Relaxed structures: Fm-3m Al(111) on R-3m Ti5Al2C3(0001)

16 cells of Al(111) on 13 of Ti5Al2C3(0001), with [01-1] along [52-70]; the film is strained by −1.9% and −1.9% in the plane and +1.7% along its normal. The learned potential PET-MAD placed the film on the substrate, for up to three pairs of terminations. DFT then relaxed up to 6 Å on each side of the interface, with the rest of the substrate held and the rest of the film rigid, and the same atoms of each slab alone.

The interface (Al122C39Ti65), relaxed in r2SCAN+rVV10:
226
Lattice="-3.061 10.6034 0 -7.6524 -7.9526 0 0 0 40.96" pbc="T T F"
Al -7.647 -4.42 6.584
Al -4.586 -4.42 6.584
Al -9.177 -1.769 6.584
Al -6.116 -1.769 6.584
Al -3.056 -1.769 6.584
Al -7.647 0.882 6.584
Al -4.586 0.882 6.584
Al -1.525 0.882 6.584
Al -9.177 3.533 6.584
Al -6.116 3.533 6.584
Al -3.055 3.533 6.584
Al -4.586 6.183 6.584
Al -3.056 8.834 6.584
Ti -6.121 -5.302 8.813
Ti -7.651 -2.651 8.813
Ti -4.59 -2.651 8.813
Ti -9.182 -0.001 8.813
Ti -6.121 -0.001 8.813
Ti -3.06 0 8.813
Ti -7.651 2.65 8.813
Ti -4.59 2.65 8.813
Ti -1.53 2.65 8.813
Ti -6.121 5.301 8.813
Ti -3.06 5.301 8.813
Ti -4.59 7.952 8.813
Ti -3.06 10.603 8.813
C -7.651 -6.186 9.974
C -6.121 -3.535 9.974
C -7.651 -0.884 9.974
C -4.59 -0.885 9.974
C -1.53 -0.884 9.974
C -9.182 1.766 9.974
C -6.121 1.766 9.974
C -3.06 1.766 9.974
C -7.651 4.417 9.974
C -4.59 4.417 9.974
C -1.53 4.417 9.974
C -6.121 7.068 9.974
C -3.06 7.068 9.974
Ti -7.652 -4.419 11.117
Ti -4.591 -4.419 11.117
Ti -9.182 -1.768 11.117
Ti -6.121 -1.768 11.117
Ti -3.06 -1.768 11.117
Ti -7.652 0.883 11.117
Ti -4.591 0.883 11.117
Ti -1.53 0.883 11.117
Ti -9.182 3.534 11.117
Ti -6.121 3.534 11.117
Ti -3.06 3.534 11.117
Ti -4.591 6.185 11.117
Ti -3.06 8.836 11.117
Al -6.122 -5.302 13.366
Al -7.652 -2.651 13.366
Al -4.591 -2.651 13.366
Al -9.183 0 13.366
Al -6.122 0 13.366
Al -3.061 0 13.366
Al 0 0 13.366
Al -7.652 2.651 13.366
Al -4.591 2.651 13.366
Al -1.53 2.651 13.366
Al -6.122 5.302 13.366
Al -3.061 5.302 13.366
Al -4.591 7.953 13.366
Ti -7.652 -4.418 15.65
Ti -4.591 -4.418 15.65
Ti -9.183 -1.767 15.65
Ti -6.122 -1.767 15.65
Ti -3.061 -1.767 15.65
Ti -7.652 0.884 15.65
Ti -4.591 0.884 15.65
Ti -1.53 0.884 15.65
Ti -9.183 3.534 15.65
Ti -6.122 3.534 15.65
Ti -3.061 3.534 15.65
Ti -4.591 6.185 15.65
Ti -3.061 8.836 15.65
C -7.656 -6.188 16.733
C -6.123 -3.535 16.72
C -7.653 -0.88 16.721
C -4.59 -0.883 16.72
C -1.526 -0.884 16.733
C -9.184 1.773 16.735
C -6.127 1.772 16.724
C -3.062 1.764 16.727
C -7.657 4.422 16.729
C -4.593 4.42 16.723
C -1.531 4.415 16.722
C -6.117 7.071 16.723
C -3.056 7.073 16.728
Ti -6.133 -5.296 18.02
Ti -7.655 -2.651 18.007
Ti -4.585 -2.654 18.008
Ti -9.171 0.009 18.021
Ti -6.12 0.008 18.008
Ti -3.061 -0.011 18.016
Ti -0.002 -0.001 18.038
Ti -1.541 2.643 18.013
Ti -7.656 2.668 18.018
Ti -4.597 2.653 18.003
Ti -6.119 5.31 18.006
Ti -3.053 5.299 18.004
Ti -4.576 7.948 18.017
C -7.669 -4.412 19.301
C -4.598 -4.396 19.294
C -9.152 -1.77 19.294
C -6.116 -1.766 19.268
C -3.059 -1.79 19.3
C -7.637 0.903 19.311
C -4.606 0.87 19.293
C -1.552 0.851 19.337
C -3.068 3.52 19.29
C -9.204 3.567 19.343
C -6.134 3.558 19.296
C -4.567 6.188 19.295
C -3.027 8.836 19.349
Ti -7.726 -6.149 20.396
Ti -6.14 -3.505 20.367
Ti -1.547 -0.956 20.398
Ti -7.606 -0.876 20.37
Ti -4.602 -0.91 20.37
Ti -3.114 1.749 20.372
Ti -9.125 1.81 20.407
Ti -6.109 1.809 20.381
Ti -4.585 4.42 20.352
Ti -1.554 4.41 20.383
Ti -7.654 4.482 20.383
Ti -6.1 7.043 20.385
Ti -3.002 7.029 20.377
Al -5.185 -4.508 22.737
Al -7.806 -3.753 22.723
Al -3.445 -2.234 22.721
Al -6.06 -1.78 22.677
Al -8.917 -1.135 22.739
Al -4.041 0.373 22.723
Al -6.899 0.7 22.723
Al -2.007 2.402 22.711
Al -4.786 2.856 22.656
Al -7.508 3.224 22.736
Al -3.078 4.958 22.666
Al -5.739 5.42 22.68
Al -4.028 7.617 22.757
Al -6.974 -6.502 22.916
Al -1.41 -0.212 22.941
Al -9.637 1.43 22.989
Al -8.325 -5.288 25.112
Al -6.428 -3.318 25.102
Al -9.107 -2.653 25.062
Al -4.529 -1.343 25.102
Al -7.191 -0.696 25.092
Al -2.611 0.675 25.145
Al -5.271 1.298 25.057
Al -7.947 1.941 25.128
Al -3.352 3.318 25.056
Al -6.04 3.934 25.06
Al -8.701 4.624 25.145
Al -4.156 5.955 25.066
Al -6.826 6.611 25.068
Al -4.927 8.61 25.128
Al -9.889 -0.041 25.157
Al -10.635 2.647 25.196
Al -6.818 -4.886 27.44
Al -4.905 -2.897 27.44
Al -7.583 -2.235 27.44
Al -2.992 -0.909 27.44
Al -5.67 -0.246 27.44
Al -8.349 0.416 27.44
Al -1.079 1.079 27.44
Al -3.757 1.742 27.44
Al -6.436 2.404 27.44
Al -9.114 3.067 27.44
Al -1.844 3.73 27.44
Al -4.522 4.393 27.44
Al -7.201 5.055 27.44
Al -2.609 6.381 27.44
Al -5.288 7.043 27.44
Al -3.375 9.031 27.44
Al -7.201 -6.432 29.775
Al -5.288 -4.444 29.775
Al -7.966 -3.781 29.775
Al -3.375 -2.456 29.775
Al -6.053 -1.793 29.775
Al -8.731 -1.13 29.775
Al -1.462 -0.467 29.775
Al -4.14 0.195 29.775
Al -6.818 0.858 29.775
Al -9.497 1.521 29.775
Al -2.227 2.183 29.775
Al -4.905 2.846 29.775
Al -7.583 3.509 29.775
Al -2.992 4.834 29.775
Al -5.67 5.497 29.775
Al -3.757 7.485 29.775
Al -8.345 -5.328 32.102
Al -6.432 -3.34 32.102
Al -9.11 -2.677 32.102
Al -4.519 -1.351 32.102
Al -7.197 -0.689 32.102
Al -9.875 -0.026 32.102
Al -2.605 0.637 32.102
Al -5.284 1.299 32.102
Al -7.962 1.962 32.102
Al -10.64 2.625 32.102
Al -3.371 3.288 32.102
Al -6.049 3.95 32.102
Al -8.727 4.613 32.102
Al -4.136 5.938 32.102
Al -6.814 6.601 32.102
Al -4.901 8.589 32.102
Al -6.815 -4.891 34.453
Al -4.902 -2.903 34.453
Al -7.58 -2.24 34.453
Al -2.989 -0.914 34.453
Al -5.667 -0.252 34.453
Al -8.345 0.411 34.453
Al -1.075 1.074 34.453
Al -3.754 1.736 34.453
Al -6.432 2.399 34.453
Al -9.111 3.062 34.453
Al -1.841 3.725 34.453
Al -4.519 4.387 34.453
Al -7.197 5.05 34.453
Al -2.606 6.376 34.453
Al -5.284 7.038 34.453
Al -3.371 9.026 34.453

The strained slab of Fm-3m Al(111) alone (Al96), relaxed in r2SCAN+rVV10:
96
Lattice="-3.061 10.6034 0 -7.6524 -7.9526 0 0 0 25.6" pbc="T T F"
Al -7.207 -6.421 6.956
Al -5.293 -4.432 6.956
Al -7.972 -3.77 6.956
Al -3.38 -2.444 6.956
Al -6.059 -1.782 6.956
Al -8.737 -1.119 6.956
Al -1.467 -0.456 6.956
Al -4.146 0.206 6.956
Al -6.824 0.869 6.956
Al -9.502 1.532 6.956
Al -2.232 2.195 6.956
Al -4.911 2.857 6.956
Al -7.589 3.52 6.956
Al -2.998 4.846 6.956
Al -5.676 5.508 6.956
Al -3.763 7.496 6.956
Al -8.349 -5.312 9.301
Al -6.436 -3.324 9.301
Al -9.114 -2.662 9.301
Al -4.523 -1.336 9.301
Al -7.201 -0.673 9.301
Al -9.879 -0.011 9.301
Al -2.61 0.652 9.301
Al -5.288 1.315 9.301
Al -7.966 1.977 9.301
Al -10.645 2.64 9.301
Al -3.375 3.303 9.301
Al -6.053 3.966 9.301
Al -8.731 4.628 9.301
Al -4.14 5.954 9.301
Al -6.818 6.616 9.301
Al -4.905 8.605 9.301
Al -6.82 -4.867 11.631
Al -4.907 -2.879 11.631
Al -7.585 -2.217 11.631
Al -2.994 -0.891 11.631
Al -5.672 -0.228 11.631
Al -8.35 0.434 11.631
Al -1.081 1.097 11.631
Al -3.759 1.76 11.631
Al -6.437 2.422 11.631
Al -9.116 3.085 11.631
Al -1.846 3.748 11.631
Al -4.524 4.411 11.631
Al -7.203 5.073 11.631
Al -2.611 6.399 11.631
Al -5.29 7.061 11.631
Al -3.376 9.05 11.631
Al -7.203 -6.414 13.966
Al -5.29 -4.426 13.966
Al -7.968 -3.763 13.966
Al -3.376 -2.437 13.966
Al -6.055 -1.775 13.966
Al -8.733 -1.112 13.966
Al -1.463 -0.449 13.966
Al -4.142 0.213 13.966
Al -6.82 0.876 13.966
Al -9.498 1.539 13.966
Al -2.228 2.201 13.966
Al -4.907 2.864 13.966
Al -7.585 3.527 13.966
Al -2.994 4.852 13.966
Al -5.672 5.515 13.966
Al -3.759 7.503 13.966
Al -8.346 -5.31 16.293
Al -6.433 -3.322 16.293
Al -9.112 -2.659 16.293
Al -4.52 -1.333 16.293
Al -7.199 -0.671 16.293
Al -9.877 -0.008 16.293
Al -2.607 0.655 16.293
Al -5.285 1.317 16.293
Al -7.964 1.98 16.293
Al -10.642 2.643 16.293
Al -3.372 3.306 16.293
Al -6.051 3.968 16.293
Al -8.729 4.631 16.293
Al -4.138 5.956 16.293
Al -6.816 6.619 16.293
Al -4.903 8.607 16.293
Al -6.816 -4.872 18.644
Al -4.903 -2.884 18.644
Al -7.582 -2.222 18.644
Al -2.99 -0.896 18.644
Al -5.669 -0.234 18.644
Al -8.347 0.429 18.644
Al -1.077 1.092 18.644
Al -3.756 1.755 18.644
Al -6.434 2.417 18.644
Al -9.112 3.08 18.644
Al -1.842 3.743 18.644
Al -4.521 4.405 18.644
Al -7.199 5.068 18.644
Al -2.608 6.394 18.644
Al -5.286 7.056 18.644
Al -3.373 9.044 18.644
